Relaxed structures from a DFT study of the solute Ru on the (100) surface of Cu (Fm-3m); unreconstructed, with the step along [011], on the vicinal (9 -1 1) surface with terraces 11.4 Å wide, one Ru per 7.6 Å of step

They can include metastable forms, forms that only their symmetry keeps from distorting, and reference structures, such as a clean host or a free molecule. Many lattices were held, and may come from another functional.

A slab (80 Cu and 1 Ru atoms, net moment 0.1 μB), relaxed in PBEsol with the first 39 atoms held:
81
Lattice="7.5721 0 0 3.786 11.4974 0 0 0 24.2" pbc="T T F"
Cu 1.262 2.078 5.507
Cu 3.786 2.078 5.507
Cu 6.31 2.078 5.507
Cu 3.786 4.571 5.898
Cu 6.31 4.571 5.898
Cu 8.834 4.571 5.898
Cu 3.786 7.065 6.29
Cu 6.31 7.065 6.29
Cu 8.834 7.065 6.29
Cu 3.786 9.558 6.682
Cu 6.31 9.558 6.682
Cu 8.834 9.558 6.682
Cu 2.524 0.554 7.074
Cu 5.048 0.554 7.074
Cu 7.572 0.554 7.074
Cu 2.524 3.048 7.466
Cu 5.048 3.048 7.466
Cu 7.572 3.048 7.466
Cu 2.524 5.541 7.857
Cu 5.048 5.541 7.857
Cu 7.572 5.541 7.857
Cu 5.048 8.034 8.249
Cu 7.572 8.034 8.249
Cu 10.096 8.034 8.249
Cu 5.048 10.528 8.641
Cu 7.572 10.528 8.641
Cu 10.096 10.528 8.641
Cu 1.262 1.524 9.033
Cu 3.786 1.524 9.033
Cu 6.31 1.524 9.033
Cu 3.786 4.017 9.425
Cu 6.31 4.017 9.425
Cu 8.834 4.017 9.425
Cu 3.786 6.511 9.816
Cu 6.31 6.511 9.816
Cu 8.834 6.511 9.816
Cu 3.786 9.004 10.208
Cu 6.31 9.004 10.208
Cu 8.834 9.004 10.208
Cu 5.049 0.001 10.608
Cu 7.571 0.001 10.608
Cu 6.31 11.493 10.607
Cu 2.524 2.477 11
Cu 5.05 2.48 11
Cu 7.57 2.48 11
Cu 2.524 4.979 11.375
Cu 5.051 4.98 11.376
Cu 7.569 4.98 11.376
Cu 2.524 7.487 11.773
Cu 5.049 7.485 11.774
Cu 7.571 7.485 11.774
Cu 5.049 9.981 12.184
Cu 7.571 9.981 12.184
Cu 10.096 9.982 12.18
Cu 1.262 0.948 12.593
Cu 3.786 0.948 12.593
Cu 6.31 0.948 12.6
Cu 1.257 3.454 12.943
Cu 3.791 3.454 12.943
Cu 6.31 3.451 12.957
Cu 6.31 5.943 13.333
Cu 3.789 5.958 13.321
Cu 8.831 5.958 13.321
Cu 6.31 8.434 13.731
Cu 3.785 8.451 13.723
Cu 8.835 8.451 13.723
Cu 3.789 10.976 14.201
Cu 6.31 10.965 14.201
Cu 8.831 10.976 14.201
Cu 2.524 1.943 14.508
Cu 5.042 1.961 14.503
Cu 7.579 1.961 14.503
Ru 2.524 4.446 14.888
Cu 5.062 4.429 14.88
Cu 7.558 4.429 14.88
Cu 5.039 6.892 15.248
Cu 7.581 6.892 15.248
Cu 2.524 6.938 15.27
Cu 5.047 9.354 15.598
Cu 7.573 9.354 15.598
Cu 10.096 9.384 15.601

A slab (80 Cu and 1 Ru atoms), relaxed in PBEsol with the first 39 atoms held:
81
Lattice="7.5721 0 0 3.786 11.4974 0 0 0 24.2" pbc="T T F"
Cu 1.262 2.078 5.507
Cu 3.786 2.078 5.507
Cu 6.31 2.078 5.507
Cu 3.786 4.571 5.898
Cu 6.31 4.571 5.898
Cu 8.834 4.571 5.898
Cu 3.786 7.065 6.29
Cu 6.31 7.065 6.29
Cu 8.834 7.065 6.29
Cu 3.786 9.558 6.682
Cu 6.31 9.558 6.682
Cu 8.834 9.558 6.682
Cu 2.524 0.554 7.074
Cu 5.048 0.554 7.074
Cu 7.572 0.554 7.074
Cu 2.524 3.048 7.466
Cu 5.048 3.048 7.466
Cu 7.572 3.048 7.466
Cu 2.524 5.541 7.857
Cu 5.048 5.541 7.857
Cu 7.572 5.541 7.857
Cu 5.048 8.034 8.249
Cu 7.572 8.034 8.249
Cu 10.096 8.034 8.249
Cu 5.048 10.528 8.641
Cu 7.572 10.528 8.641
Cu 10.096 10.528 8.641
Cu 1.262 1.524 9.033
Cu 3.786 1.524 9.033
Cu 6.31 1.524 9.033
Cu 3.786 4.017 9.425
Cu 6.31 4.017 9.425
Cu 8.834 4.017 9.425
Cu 3.786 6.511 9.816
Cu 6.31 6.511 9.816
Cu 8.834 6.511 9.816
Cu 3.786 9.004 10.208
Cu 6.31 9.004 10.208
Cu 8.834 9.004 10.208
Cu 0 0.001 10.607
Cu 2.524 0.001 10.607
Cu 5.048 0.003 10.608
Cu 2.519 2.49 11.001
Cu 5.048 2.487 11.003
Cu 7.577 2.49 11.001
Cu 2.522 4.976 11.383
Cu 5.048 4.98 11.381
Cu 7.574 4.976 11.383
Cu 2.527 7.475 11.773
Cu 5.048 7.476 11.777
Cu 7.569 7.475 11.773
Cu 5.048 9.975 12.185
Cu 7.57 9.982 12.188
Cu 10.098 9.982 12.188
Cu 1.262 0.945 12.596
Cu 3.771 0.977 12.58
Cu 6.325 0.977 12.58
Cu 1.262 3.441 12.973
Cu 3.788 3.461 12.965
Cu 6.308 3.461 12.965
Cu 3.786 5.947 13.34
Cu 6.31 5.947 13.34
Cu 8.834 5.94 13.335
Cu 3.787 8.443 13.725
Cu 6.309 8.443 13.725
Cu 8.834 8.42 13.719
Cu 3.799 10.976 14.206
Cu 6.297 10.976 14.206
Ru 8.834 10.97 14.202
Cu 2.529 1.95 14.512
Cu 5.048 1.971 14.513
Cu 7.567 1.95 14.512
Cu 2.522 4.432 14.871
Cu 5.048 4.449 14.875
Cu 7.574 4.432 14.871
Cu 2.528 6.901 15.245
Cu 7.568 6.901 15.245
Cu 5.048 6.924 15.256
Cu 5.048 9.365 15.604
Cu 7.557 9.358 15.619
Cu 10.111 9.358 15.619

A slab (80 Cu and 1 Ru atoms, net moment 0.4 μB), relaxed in PBEsol with the first 39 atoms held:
81
Lattice="7.5721 0 0 3.786 11.4974 0 0 0 24.2" pbc="T T F"
Cu 1.262 2.078 5.507
Cu 3.786 2.078 5.507
Cu 6.31 2.078 5.507
Cu 3.786 4.571 5.898
Cu 6.31 4.571 5.898
Cu 8.834 4.571 5.898
Cu 3.786 7.065 6.29
Cu 6.31 7.065 6.29
Cu 8.834 7.065 6.29
Cu 3.786 9.558 6.682
Cu 6.31 9.558 6.682
Cu 8.834 9.558 6.682
Cu 2.524 0.554 7.074
Cu 5.048 0.554 7.074
Cu 7.572 0.554 7.074
Cu 2.524 3.048 7.466
Cu 5.048 3.048 7.466
Cu 7.572 3.048 7.466
Cu 2.524 5.541 7.857
Cu 5.048 5.541 7.857
Cu 7.572 5.541 7.857
Cu 5.048 8.034 8.249
Cu 7.572 8.034 8.249
Cu 10.096 8.034 8.249
Cu 5.048 10.528 8.641
Cu 7.572 10.528 8.641
Cu 10.096 10.528 8.641
Cu 1.262 1.524 9.033
Cu 3.786 1.524 9.033
Cu 6.31 1.524 9.033
Cu 3.786 4.017 9.425
Cu 6.31 4.017 9.425
Cu 8.834 4.017 9.425
Cu 3.786 6.511 9.816
Cu 6.31 6.511 9.816
Cu 8.834 6.511 9.816
Cu 3.786 9.004 10.208
Cu 6.31 9.004 10.208
Cu 8.834 9.004 10.208
Cu 0 0.001 10.61
Cu 2.524 -0.001 10.607
Cu 5.049 0.001 10.61
Cu 2.524 2.486 10.999
Cu 5.05 2.482 11.006
Cu 7.57 2.482 11.006
Cu 2.524 4.972 11.381
Cu 5.051 4.978 11.382
Cu 7.57 4.978 11.382
Cu 2.524 7.471 11.763
Cu 5.053 7.48 11.769
Cu 7.567 7.48 11.769
Cu 5.05 9.985 12.184
Cu 7.57 9.985 12.184
Cu 10.096 9.984 12.186
Cu 6.31 0.949 12.598
Cu 1.263 0.952 12.592
Cu 3.785 0.952 12.592
Cu 1.261 3.452 12.963
Cu 3.787 3.452 12.963
Cu 6.31 3.459 12.965
Cu 3.792 5.941 13.329
Cu 8.828 5.941 13.329
Cu 6.31 5.958 13.348
Cu 3.793 8.439 13.692
Cu 8.827 8.439 13.692
Cu 6.31 8.453 13.725
Cu 3.789 10.982 14.214
Cu 6.31 10.979 14.201
Cu 8.831 10.982 14.214
Cu 2.524 1.954 14.497
Cu 5.045 1.962 14.498
Cu 7.575 1.962 14.498
Cu 2.524 4.434 14.864
Cu 5.051 4.447 14.87
Cu 7.57 4.447 14.87
Cu 2.524 6.895 15.228
Cu 5.041 6.93 15.256
Cu 7.579 6.93 15.256
Ru 10.096 9.341 15.615
Cu 5.06 9.383 15.615
Cu 7.561 9.383 15.615

A slab (81 Cu and 1 Ru atoms, net moment 1.3 μB), relaxed in PBEsol with the first 39 atoms held:
82
Lattice="7.5721 0 0 3.786 11.4974 0 0 0 24.2" pbc="T T F"
Cu 1.262 2.078 5.507
Cu 3.786 2.078 5.507
Cu 6.31 2.078 5.507
Cu 3.786 4.571 5.898
Cu 6.31 4.571 5.898
Cu 8.834 4.571 5.898
Cu 3.786 7.065 6.29
Cu 6.31 7.065 6.29
Cu 8.834 7.065 6.29
Cu 3.786 9.558 6.682
Cu 6.31 9.558 6.682
Cu 8.834 9.558 6.682
Cu 2.524 0.554 7.074
Cu 5.048 0.554 7.074
Cu 7.572 0.554 7.074
Cu 2.524 3.048 7.466
Cu 5.048 3.048 7.466
Cu 7.572 3.048 7.466
Cu 2.524 5.541 7.857
Cu 5.048 5.541 7.857
Cu 7.572 5.541 7.857
Cu 5.048 8.034 8.249
Cu 7.572 8.034 8.249
Cu 10.096 8.034 8.249
Cu 5.048 10.528 8.641
Cu 7.572 10.528 8.641
Cu 10.096 10.528 8.641
Cu 1.262 1.524 9.033
Cu 3.786 1.524 9.033
Cu 6.31 1.524 9.033
Cu 3.786 4.017 9.425
Cu 6.31 4.017 9.425
Cu 8.834 4.017 9.425
Cu 3.786 6.511 9.816
Cu 6.31 6.511 9.816
Cu 8.834 6.511 9.816
Cu 3.786 9.004 10.208
Cu 6.31 9.004 10.208
Cu 8.834 9.004 10.208
Cu 2.524 0.006 10.599
Cu 5.049 0.002 10.608
Cu 7.571 0.002 10.608
Cu 2.524 2.492 11.001
Cu 5.05 2.489 11.007
Cu 7.57 2.489 11.007
Cu 2.524 4.979 11.386
Cu 5.05 4.977 11.39
Cu 7.57 4.977 11.39
Cu 2.524 7.47 11.772
Cu 5.053 7.478 11.779
Cu 7.567 7.478 11.779
Cu 5.055 9.977 12.166
Cu 7.565 9.977 12.166
Cu 10.096 9.971 12.173
Cu 1.267 0.968 12.577
Cu 3.781 0.968 12.577
Cu 6.31 0.961 12.587
Cu 6.31 3.441 12.981
Cu 1.259 3.453 12.971
Cu 3.789 3.453 12.971
Cu 3.787 5.947 13.346
Cu 8.833 5.947 13.346
Cu 6.31 5.954 13.347
Cu 3.789 8.44 13.716
Cu 8.831 8.44 13.716
Cu 6.31 8.465 13.744
Cu 3.844 10.952 14.129
Cu 8.776 10.952 14.129
Cu 6.31 10.973 14.174
Cu 2.524 1.958 14.507
Cu 5.021 1.957 14.565
Cu 7.599 1.957 14.565
Cu 2.524 4.435 14.87
Cu 5.046 4.444 14.873
Cu 7.575 4.444 14.873
Cu 2.524 6.928 15.245
Cu 5.049 6.93 15.252
Cu 7.571 6.93 15.252
Cu 5.036 9.401 15.62
Cu 7.584 9.401 15.62
Cu 10.096 9.398 15.601
Ru 6.31 0.365 15.951

A slab (81 Cu and 1 Ru atoms, net moment 1.2 μB), relaxed in PBEsol with the first 39 atoms held:
82
Lattice="7.5721 0 0 3.786 11.4974 0 0 0 24.2" pbc="T T F"
Cu 1.262 2.078 5.507
Cu 3.786 2.078 5.507
Cu 6.31 2.078 5.507
Cu 3.786 4.571 5.898
Cu 6.31 4.571 5.898
Cu 8.834 4.571 5.898
Cu 3.786 7.065 6.29
Cu 6.31 7.065 6.29
Cu 8.834 7.065 6.29
Cu 3.786 9.558 6.682
Cu 6.31 9.558 6.682
Cu 8.834 9.558 6.682
Cu 2.524 0.554 7.074
Cu 5.048 0.554 7.074
Cu 7.572 0.554 7.074
Cu 2.524 3.048 7.466
Cu 5.048 3.048 7.466
Cu 7.572 3.048 7.466
Cu 2.524 5.541 7.857
Cu 5.048 5.541 7.857
Cu 7.572 5.541 7.857
Cu 5.048 8.034 8.249
Cu 7.572 8.034 8.249
Cu 10.096 8.034 8.249
Cu 5.048 10.528 8.641
Cu 7.572 10.528 8.641
Cu 10.096 10.528 8.641
Cu 1.262 1.524 9.033
Cu 3.786 1.524 9.033
Cu 6.31 1.524 9.033
Cu 3.786 4.017 9.425
Cu 6.31 4.017 9.425
Cu 8.834 4.017 9.425
Cu 3.786 6.511 9.816
Cu 6.31 6.511 9.816
Cu 8.834 6.511 9.816
Cu 3.786 9.004 10.208
Cu 6.31 9.004 10.208
Cu 8.834 9.004 10.208
Cu 0.002 0 10.602
Cu 2.522 0 10.602
Cu 8.834 11.492 10.595
Cu 2.519 2.485 11.012
Cu 5.048 2.486 10.996
Cu 7.577 2.485 11.012
Cu 2.519 4.972 11.391
Cu 5.048 4.978 11.377
Cu 7.577 4.972 11.391
Cu 2.523 7.48 11.773
Cu 5.048 7.485 11.765
Cu 7.573 7.48 11.773
Cu 5.048 9.978 12.178
Cu 7.572 9.981 12.176
Cu 10.096 9.981 12.176
Cu 1.262 0.947 12.587
Cu 3.793 0.944 12.572
Cu 6.304 0.944 12.572
Cu 1.262 3.446 13.008
Cu 3.784 3.453 12.956
Cu 6.312 3.453 12.956
Cu 8.834 5.949 13.337
Cu 3.789 5.956 13.32
Cu 6.307 5.956 13.32
Cu 3.788 8.447 13.718
Cu 6.308 8.447 13.718
Cu 8.834 8.456 13.718
Cu 3.783 10.954 14.187
Cu 6.313 10.954 14.187
Cu 8.834 10.981 14.192
Cu 2.583 1.889 14.51
Cu 5.048 1.949 14.49
Cu 7.513 1.889 14.51
Cu 5.048 4.443 14.854
Cu 2.58 4.49 14.911
Cu 7.516 4.49 14.911
Cu 2.53 6.933 15.241
Cu 5.048 6.896 15.237
Cu 7.566 6.933 15.241
Cu 5.048 9.351 15.595
Cu 7.576 9.372 15.595
Cu 10.092 9.372 15.595
Ru 1.262 2.956 16.192
